Relaxed structures from a DFT study of F on O's site in amorphous Ga-Zn oxide (Ga:Zn = 1:1)

They can include metastable forms and reference structures, such as a clean host or a free molecule. Learned potentials proposed many of the starting structures, and made any amorphous part.

A periodic cell (FGa36O89Zn36, charge +1), relaxed in r2SCAN:
162
Lattice="12.7133 0 0 0 12.7133 0 0 0 12.7133" pbc="T T T"
Zn 3.647 9.017 0.032
O 2.916 1.515 0.12
Zn 2.63 12.169 0.061
O 9.649 3.566 0.41
Ga 4.413 6.066 0.37
Ga 6.894 9.295 0.394
O 8.007 10.751 0.495
O 5.203 9.884 0.646
O 12.537 9.108 0.735
Zn 4.983 1.812 0.835
Ga 1.403 2.34 0.827
O 2.958 5 0.811
O 0.386 6.461 0.838
O 5.791 12.66 0.985
O 7.015 2.532 1.054
Zn 12.344 12.304 1.119
Ga 7.699 12.48 1.11
O 10.725 11.314 1.424
Ga 6.345 4.172 1.467
O 0.106 1.32 1.555
O 3.01 8.094 1.639
Zn 9.599 4.845 1.815
Zn 1.174 7.929 1.835
Zn 9.32 8.272 1.838
O 3.12 11.447 1.834
O 7.399 8.362 1.94
Ga 4.937 11.225 1.901
O 5.166 6.332 2.111
O 10.311 6.617 2.124
O 4.792 3.324 2.184
Ga 11.766 9.838 2.325
O 1.757 3.12 2.456
O 7.605 4.877 2.64
Ga 3.115 4.287 2.705
O 0.198 11.181 2.746
Zn 6.997 6.688 2.805
O 8.236 12.688 2.821
Ga 3.855 7.305 3.044
O 10.072 9.525 3.168
O 12.61 8.289 3.318
Ga 1.909 11.311 3.283
Zn 9.821 11.673 3.257
Zn 0.787 1.596 3.435
O 5.956 10.84 3.355
O 9.939 3.926 3.494
Ga 11.484 6.792 3.534
O 2.781 5.912 3.589
O 12.518 5.303 3.782
Zn 6.485 9.103 3.777
Ga 5.151 2.496 3.88
Zn 6.726 12.52 4.03
O 1.889 0.2 4.134
O 4.98 0.72 4.054
Ga 8.26 3.77 4.204
O 4.69 8.377 4.26
O 2.161 9.734 4.259
Ga 11.515 3.924 4.42
O 6.846 2.666 4.507
O 3.763 3.517 4.474
O 7.619 7.649 4.518
O 12.206 2.289 4.656
Zn 9.494 8.592 4.809
Zn 1.397 5.613 4.878
Zn 0.585 8.888 5.118
O 10.357 12.2 5.058
Zn 3.426 0.295 5.219
O 10.757 7.187 5.179
Ga 3.682 9.597 5.244
Zn 10.827 1.26 5.558
O 9.188 2.48 5.733
O 8.179 4.957 5.676
O 4.049 11.266 5.807
Ga 7.449 6.607 6.034
O 7.226 12.433 6.008
Ga 3.068 3.34 6.149
O 0.941 7.107 6.129
Zn 7.461 1.674 6.162
O 1.48 4.18 6.164
O 9.585 9.796 6.247
Zn 11.27 10.942 6.188
O 11.217 4.521 6.267
F 6.21 9.481 6.365
O 0.13 10.021 6.59
O 3.091 1.576 6.721
Ga 9.489 4.017 6.714
Zn 11.672 6.442 6.679
Zn 5.663 11.589 6.7
O 5.672 6.634 6.804
Zn 8.688 11.418 6.799
O 3.516 8.576 6.89
Zn 0.011 3.365 7.134
O 4.456 3.835 7.313
O 11.479 1.896 7.362
O 8.325 7.075 7.537
Ga 2.166 7.404 7.463
Ga 5.265 8.337 7.471
O 6.856 2.14 7.938
Zn 9.074 8.773 7.86
Ga 4.899 5.429 8.015
O 10.662 11.866 8.032
Zn 4.985 2.156 8.12
Zn 1.028 10.345 8.235
Zn 2.22 1.153 8.379
O 8.962 4.095 8.442
O 3.135 6.072 8.399
O 8.159 10.424 8.468
O 5.142 11.16 8.511
O 11.748 6.297 8.64
Ga 10.846 0.891 8.716
O 1.284 8.317 8.806
O 2.055 11.879 8.803
O 1.054 3.619 8.867
Zn 7.873 5.758 8.908
O 10.677 8.924 8.978
Ga 8.115 2.61 9.184
O 5.815 8.642 9.17
O 4.058 1.033 9.305
Ga 12.194 7.954 9.317
Ga 6.6 10.375 9.368
Ga 10.839 10.68 9.446
O 9.102 1.05 9.45
Ga 2.376 4.719 9.547
O 5.998 5.538 9.51
Ga 3.777 11.875 9.488
Ga 10.78 5.398 10.007
O 12.633 10.639 9.985
O 11.968 1.025 10.14
O 9.154 6.232 10.19
O 1.717 1.53 10.338
Ga 0.158 2.686 10.251
O 11.249 3.63 10.278
O 3.741 3.735 10.309
Zn 0.687 12.456 10.461
Zn 5.776 7.298 10.615
O 6.927 11.701 10.64
Zn 2.134 7.659 10.711
Ga 8.593 12.484 10.735
O 7.598 3.198 10.827
O 1.693 5.817 10.864
O 9.931 11.26 10.917
Ga 3.464 1.96 10.952
Zn 5.71 3.881 10.959
O 12.551 8.166 11.098
O 3.878 11.833 11.309
Zn 8.911 7.569 11.409
O 2.269 9.357 11.504
O 5.226 1.902 11.605
O 7.156 8.273 11.614
Zn 5.601 12.657 11.63
O 4.191 7.28 11.735
O 11.237 5.826 11.784
Ga 0.522 9.876 11.755
O 0.586 3.516 12.26
Zn 11.274 3.919 12.268
O 0.781 11.689 12.312
O 8.46 0.701 12.357
Ga 8.27 2.57 12.444
O 5.845 4.976 12.599
Ga 1.352 5.253 12.598
Ga 11.725 7.403 12.623
O 10.038 8.425 12.684
Zn 9.862 10.438 12.664

A periodic cell (FGa36O89Zn36, charge +1), relaxed in HSE06:
162
Lattice="12.7133 0 0 0 12.7133 0 0 0 12.7133" pbc="T T T"
Zn 3.649 8.985 0.049
O 2.906 1.523 0.112
Zn 2.633 12.177 0.062
O 9.651 3.564 0.404
Ga 4.424 6.05 0.381
Ga 6.894 9.283 0.399
O 8.002 10.741 0.489
O 5.206 9.879 0.636
O 12.535 9.113 0.722
Zn 4.983 1.807 0.831
Ga 1.401 2.345 0.828
O 2.961 5.004 0.822
O 0.388 6.468 0.823
O 7.018 2.524 1.045
O 5.793 12.653 0.975
Zn 12.35 12.304 1.114
Ga 7.697 12.469 1.101
O 10.73 11.312 1.42
O 0.108 1.322 1.549
Ga 6.353 4.153 1.473
O 3.002 8.1 1.667
Zn 9.593 4.824 1.832
Zn 1.164 7.931 1.83
Zn 9.322 8.262 1.84
O 3.126 11.451 1.833
O 7.397 8.351 1.943
Ga 4.938 11.218 1.884
O 5.164 6.333 2.117
O 4.801 3.316 2.19
O 10.288 6.601 2.155
Ga 11.766 9.839 2.316
O 1.77 3.114 2.453
O 7.599 4.864 2.646
Ga 3.123 4.278 2.709
O 0.211 11.168 2.72
Zn 6.995 6.677 2.813
O 8.229 12.675 2.808
Ga 3.852 7.294 3.05
O 10.08 9.519 3.158
Zn 9.832 11.69 3.248
O 12.604 8.291 3.313
O 5.95 10.834 3.337
Ga 1.912 11.308 3.276
Zn 0.783 1.595 3.432
O 9.931 3.908 3.508
Ga 11.477 6.801 3.54
O 2.791 5.897 3.596
O 12.503 5.312 3.795
Zn 6.47 9.094 3.759
Ga 5.158 2.497 3.886
Zn 6.718 12.506 4.021
O 1.885 0.193 4.125
O 4.984 0.728 4.059
Ga 8.255 3.771 4.218
O 4.68 8.374 4.261
O 2.162 9.742 4.264
Ga 11.507 3.929 4.425
O 6.845 2.672 4.518
O 3.774 3.515 4.476
O 7.611 7.645 4.523
O 12.207 2.303 4.65
Zn 9.496 8.597 4.806
Zn 1.394 5.608 4.876
O 10.389 12.209 5.037
Zn 0.59 8.89 5.117
Zn 3.42 0.294 5.209
O 10.765 7.202 5.185
Ga 3.679 9.594 5.244
Zn 10.834 1.269 5.552
O 9.185 2.48 5.745
O 8.179 4.962 5.68
O 4.048 11.262 5.796
Ga 7.443 6.609 6.037
O 7.218 12.428 6.003
Ga 3.077 3.344 6.146
O 0.953 7.107 6.13
Zn 7.46 1.668 6.167
O 1.488 4.172 6.158
O 9.576 9.804 6.242
Zn 11.258 10.95 6.198
O 11.208 4.521 6.271
F 6.204 9.477 6.382
O 0.13 10.033 6.582
O 3.103 1.583 6.718
Ga 9.482 4.016 6.715
Zn 11.684 6.439 6.674
Zn 5.652 11.587 6.7
O 5.672 6.636 6.816
Zn 8.658 11.4 6.806
O 3.52 8.573 6.891
Zn 0.013 3.37 7.131
O 4.453 3.847 7.316
O 11.494 1.888 7.363
O 8.308 7.085 7.538
Ga 2.171 7.406 7.464
Ga 5.264 8.335 7.48
O 6.848 2.113 7.946
Zn 9.079 8.777 7.859
Ga 4.897 5.433 8.024
O 10.662 11.871 8.042
Zn 4.976 2.162 8.112
Zn 1.026 10.357 8.225
Zn 2.224 1.146 8.371
O 8.938 4.078 8.431
O 3.134 6.075 8.402
O 8.144 10.416 8.469
O 5.139 11.182 8.517
O 11.752 6.316 8.643
Ga 10.845 0.895 8.713
O 1.287 8.321 8.8
O 2.057 11.885 8.8
O 1.054 3.634 8.869
Zn 7.884 5.755 8.909
O 10.69 8.941 8.963
Ga 8.104 2.598 9.183
O 5.793 8.661 9.179
O 4.05 1.042 9.306
Ga 12.199 7.972 9.308
Ga 6.589 10.387 9.364
Ga 10.846 10.687 9.449
O 9.106 1.05 9.452
O 6 5.547 9.508
Ga 3.772 11.888 9.489
Ga 2.378 4.723 9.552
Ga 10.801 5.417 10.012
O 12.637 10.643 9.985
O 11.967 1.039 10.132
Ga 0.159 2.693 10.24
O 9.172 6.234 10.181
O 1.712 1.542 10.331
O 3.739 3.737 10.305
O 11.265 3.651 10.277
Zn 0.68 12.467 10.461
Zn 5.77 7.307 10.62
O 6.932 11.707 10.633
Zn 2.12 7.665 10.701
Ga 8.597 12.483 10.734
O 7.596 3.177 10.828
Ga 3.457 1.965 10.949
O 1.707 5.817 10.873
O 9.928 11.257 10.913
Zn 5.712 3.876 10.972
O 12.556 8.176 11.086
O 3.875 11.843 11.302
Zn 8.909 7.542 11.429
O 2.272 9.348 11.521
O 5.214 1.903 11.604
O 7.159 8.243 11.637
Zn 5.6 12.659 11.622
O 11.234 5.84 11.788
O 4.199 7.266 11.757
Ga 0.535 9.883 11.753
O 0.59 3.527 12.272
Zn 11.275 3.93 12.262
O 0.786 11.693 12.302
O 8.462 0.694 12.356
Ga 8.277 2.562 12.444
O 5.849 4.962 12.616
Ga 1.362 5.255 12.602
Ga 11.738 7.415 12.608
O 10.045 8.415 12.689
Zn 9.857 10.434 12.664

A periodic cell (FGa36O89Zn36, charge -1), relaxed in r2SCAN:
162
Lattice="12.7133 0 0 0 12.7133 0 0 0 12.7133" pbc="T T T"
Zn 3.67 9.03 0.143
Zn 2.703 12.184 0.062
O 2.941 1.5 0.271
O 9.628 3.583 0.436
Ga 4.473 6.031 0.382
Ga 6.877 9.246 0.442
O 8.093 10.629 0.411
O 12.575 9.086 0.715
O 2.982 5.03 0.846
O 0.355 6.434 0.843
O 5.221 9.847 0.832
O 5.952 12.492 0.8
Ga 1.419 2.348 0.899
Ga 7.815 12.372 0.957
O 7.06 2.469 1.107
Zn 12.431 12.31 1.118
Zn 5.02 1.639 1.16
O 10.814 11.273 1.337
O 0.108 1.332 1.632
Ga 6.317 4.072 1.551
O 2.969 8.082 1.695
Zn 9.342 8.269 1.847
O 3.174 11.395 1.822
Zn 9.501 4.767 1.931
Zn 1.149 7.885 1.855
O 7.43 8.345 1.994
Ga 5.014 11.359 2.014
O 5.206 6.417 2.098
O 4.796 3.375 2.299
O 10.177 6.557 2.27
Ga 11.822 9.839 2.304
O 1.72 3.195 2.507
O 8.432 0.012 2.619
O 0.282 11.167 2.704
Ga 3.2 4.218 2.788
O 7.553 4.776 2.767
Zn 7.033 6.639 2.83
O 5.041 0.704 3.039
Ga 3.882 7.304 3.056
O 10.118 9.532 3.149
Zn 9.939 11.685 3.172
O 12.598 8.287 3.324
Ga 1.985 11.325 3.286
O 6.154 10.948 3.411
Zn 0.829 1.63 3.502
O 9.873 3.747 3.541
Ga 11.421 6.839 3.591
Zn 6.842 0.115 3.658
O 2.894 5.864 3.673
O 12.457 5.343 3.796
Zn 6.518 9.14 3.779
O 1.968 0.224 4.133
O 4.709 8.445 4.226
Ga 4.981 2.072 4.265
Ga 8.173 3.529 4.282
O 2.147 9.747 4.291
Ga 11.456 3.955 4.429
O 6.862 2.22 4.463
O 7.627 7.607 4.534
O 3.668 3.311 4.559
O 12.293 2.384 4.772
Zn 1.379 5.684 4.833
Zn 9.454 8.641 4.802
O 10.605 12.245 4.865
Zn 0.55 8.945 5.145
O 10.763 7.295 5.251
Ga 3.688 9.613 5.255
Zn 10.831 1.265 5.53
Zn 2.974 0.274 5.734
O 8.067 4.8 5.712
O 4.01 11.308 5.742
O 9.12 2.352 5.759
O 4.81 1.181 6.022
Ga 7.461 6.522 6.018
O 0.925 7.168 6.12
Zn 7.534 1.211 6.226
Ga 2.93 3.354 6.224
O 11.117 4.536 6.223
O 9.383 9.964 6.153
Zn 11.13 11.008 6.231
O 1.453 4.405 6.252
F 6.217 9.443 6.325
Zn 5.621 12.06 6.458
O 0.054 10.085 6.589
Zn 8.104 11.345 6.628
O 2.073 1.761 6.735
Ga 9.467 3.895 6.736
Zn 11.679 6.386 6.687
O 5.675 6.582 6.809
Zn 0.16 3.087 6.866
O 3.531 8.543 6.864
O 11.367 1.984 7.34
O 4.301 3.79 7.427
Ga 5.288 8.314 7.43
O 8.329 7.095 7.496
Ga 2.164 7.397 7.459
Zn 5.1 2.029 7.842
Zn 9.066 8.83 7.794
O 6.988 2.106 7.891
Ga 4.874 5.393 8.034
O 10.868 11.895 8.058
Zn 1.018 10.434 8.192
O 8.1 10.442 8.397
O 5.145 11.409 8.35
O 8.998 4.103 8.474
O 3.142 6.104 8.462
Zn 2.098 1.492 8.599
Ga 10.91 0.913 8.707
O 11.772 6.292 8.65
O 1.313 8.346 8.796
O 10.734 8.955 8.841
O 2.029 11.989 8.763
O 1.155 3.536 8.949
Zn 7.877 5.773 8.881
O 5.73 8.743 9.146
O 4.004 1.244 9.224
Ga 8.153 2.599 9.196
Ga 6.501 10.501 9.222
Ga 12.229 7.965 9.277
O 9.173 1.05 9.437
Ga 10.932 10.679 9.416
Ga 3.772 12.075 9.37
O 6.007 5.57 9.496
Ga 2.41 4.719 9.614
Ga 10.779 5.393 9.989
O 12.702 10.637 10.008
O 12.058 1.056 10.106
O 9.165 6.262 10.15
O 11.264 3.641 10.335
Ga 0.184 2.729 10.362
O 3.743 3.817 10.518
Zn 0.759 12.463 10.462
O 1.746 1.554 10.586
Zn 5.756 7.343 10.58
O 6.93 11.742 10.552
Ga 8.625 12.451 10.65
Zn 2.239 7.649 10.72
O 7.605 3.157 10.841
O 1.659 5.838 10.886
O 9.941 11.199 10.852
Ga 3.507 2.006 11.089
Zn 5.726 3.832 11.059
O 12.542 8.197 11.064
O 3.87 11.954 11.201
Zn 8.884 7.476 11.486
O 2.322 9.329 11.56
Zn 5.624 12.706 11.576
O 7.129 8.158 11.7
O 5.229 1.911 11.762
O 11.193 5.852 11.774
O 4.203 7.27 11.758
Ga 0.582 9.874 11.754
O 8.551 0.677 12.271
O 0.576 3.534 12.331
Zn 11.258 3.98 12.323
O 0.848 11.684 12.316
Ga 8.274 2.535 12.471
Ga 1.398 5.256 12.634
Ga 11.766 7.407 12.573
Zn 9.947 10.365 12.595
O 5.922 4.95 12.67
O 10.065 8.361 12.703

A periodic cell (FGa36O89Zn36, charge -1), relaxed in HSE06:
162
Lattice="12.7133 0 0 0 12.7133 0 0 0 12.7133" pbc="T T T"
Zn 3.674 8.969 0.13
Zn 2.697 12.194 0.065
O 2.938 1.505 0.285
O 9.639 3.576 0.433
Ga 4.487 6.012 0.387
Ga 6.888 9.229 0.43
O 8.085 10.624 0.409
O 12.569 9.096 0.701
O 0.363 6.448 0.827
O 5.225 9.829 0.777
O 5.945 12.48 0.814
Ga 1.419 2.356 0.899
O 2.985 5.036 0.852
Ga 7.807 12.362 0.962
O 7.07 2.461 1.108
Zn 12.429 12.31 1.113
Zn 5.013 1.627 1.188
O 10.812 11.275 1.342
O 0.107 1.337 1.617
Ga 6.326 4.054 1.558
O 2.965 8.1 1.719
Zn 1.145 7.897 1.845
Zn 9.344 8.257 1.845
O 3.176 11.399 1.823
Zn 9.503 4.755 1.935
O 7.43 8.334 1.983
Ga 5.007 11.299 1.968
O 5.201 6.422 2.101
O 4.798 3.383 2.295
O 10.173 6.549 2.282
Ga 11.821 9.841 2.296
O 1.729 3.19 2.508
O 8.401 12.691 2.632
O 0.291 11.158 2.683
Ga 3.205 4.214 2.789
O 7.555 4.774 2.761
Zn 7.026 6.632 2.827
O 5.046 0.727 3.068
Ga 3.874 7.293 3.058
O 10.125 9.522 3.139
Zn 9.934 11.683 3.173
O 12.595 8.291 3.315
Ga 1.984 11.324 3.282
O 6.109 10.913 3.386
Zn 0.819 1.628 3.485
O 9.865 3.74 3.545
Ga 11.425 6.845 3.587
Zn 6.803 0.06 3.659
O 2.893 5.855 3.669
O 12.447 5.343 3.797
Zn 6.496 9.116 3.771
O 1.948 0.218 4.129
O 4.689 8.432 4.235
Ga 4.994 2.088 4.283
Ga 8.166 3.553 4.286
O 2.144 9.756 4.294
Ga 11.441 3.965 4.431
O 6.855 2.266 4.487
O 7.623 7.606 4.532
O 3.681 3.323 4.564
O 12.278 2.39 4.755
Zn 1.376 5.672 4.827
Zn 9.468 8.636 4.802
O 10.613 12.242 4.86
Zn 0.555 8.94 5.147
O 10.786 7.302 5.249
Ga 3.679 9.611 5.257
Zn 10.804 1.269 5.514
Zn 2.963 0.281 5.72
O 8.063 4.818 5.713
O 9.116 2.369 5.762
O 3.983 11.302 5.756
O 4.796 1.19 6.032
Ga 7.451 6.535 6.019
O 0.941 7.161 6.12
Zn 7.512 1.259 6.216
Ga 2.944 3.367 6.225
O 1.451 4.388 6.237
O 11.096 4.541 6.211
O 9.39 9.957 6.151
Zn 11.129 11.014 6.241
F 6.2 9.445 6.33
Zn 5.584 12.062 6.472
O 0.059 10.09 6.588
Zn 8.101 11.33 6.613
O 2.07 1.778 6.736
Ga 9.457 3.908 6.731
Zn 11.699 6.369 6.68
Zn 0.197 2.992 6.773
O 5.669 6.595 6.809
O 3.529 8.543 6.868
O 11.378 1.96 7.321
O 4.307 3.805 7.426
Ga 5.281 8.32 7.438
O 8.314 7.109 7.494
Ga 2.169 7.394 7.46
Zn 5.094 2.04 7.849
Zn 9.064 8.84 7.799
O 6.98 2.075 7.92
Ga 4.881 5.405 8.034
O 10.868 11.896 8.07
Zn 1.018 10.456 8.186
O 8.081 10.446 8.387
O 5.135 11.43 8.369
O 8.976 4.086 8.462
O 3.147 6.103 8.462
Zn 2.108 1.532 8.615
O 11.78 6.312 8.65
Ga 10.916 0.916 8.701
O 1.312 8.343 8.789
O 10.732 8.969 8.85
O 2.024 12.007 8.77
Zn 7.894 5.773 8.878
O 1.205 3.527 8.974
O 5.715 8.763 9.149
O 3.997 1.259 9.235
Ga 8.154 2.588 9.201
Ga 6.492 10.516 9.22
Ga 12.226 7.985 9.267
Ga 10.934 10.687 9.426
Ga 3.76 12.095 9.379
O 9.188 1.054 9.45
O 6.016 5.593 9.48
Ga 2.439 4.721 9.633
Ga 10.812 5.412 9.994
O 12.702 10.635 10.009
O 12.075 1.074 10.084
O 9.19 6.257 10.138
O 11.296 3.664 10.332
Ga 0.203 2.739 10.361
O 3.763 3.813 10.535
Zn 0.759 12.472 10.459
O 1.748 1.558 10.617
Zn 5.755 7.35 10.578
O 6.936 11.749 10.55
Zn 2.191 7.663 10.688
Ga 8.629 12.455 10.656
O 7.611 3.133 10.85
O 1.68 5.837 10.895
O 9.94 11.203 10.855
Ga 3.507 2.006 11.109
Zn 5.736 3.801 11.095
O 12.554 8.199 11.053
O 3.863 11.967 11.202
Zn 8.897 7.457 11.485
O 2.321 9.321 11.559
Zn 5.622 12.695 11.587
O 7.145 8.14 11.696
O 5.223 1.897 11.782
O 11.191 5.864 11.78
O 4.218 7.25 11.773
Ga 0.592 9.881 11.752
O 8.551 0.667 12.283
O 0.585 3.548 12.342
Zn 11.264 3.987 12.315
O 0.846 11.687 12.309
Ga 8.286 2.525 12.48
Ga 1.409 5.263 12.639
Ga 11.775 7.419 12.563
Zn 9.939 10.366 12.601
O 5.936 4.939 12.687
O 10.071 8.359 12.702
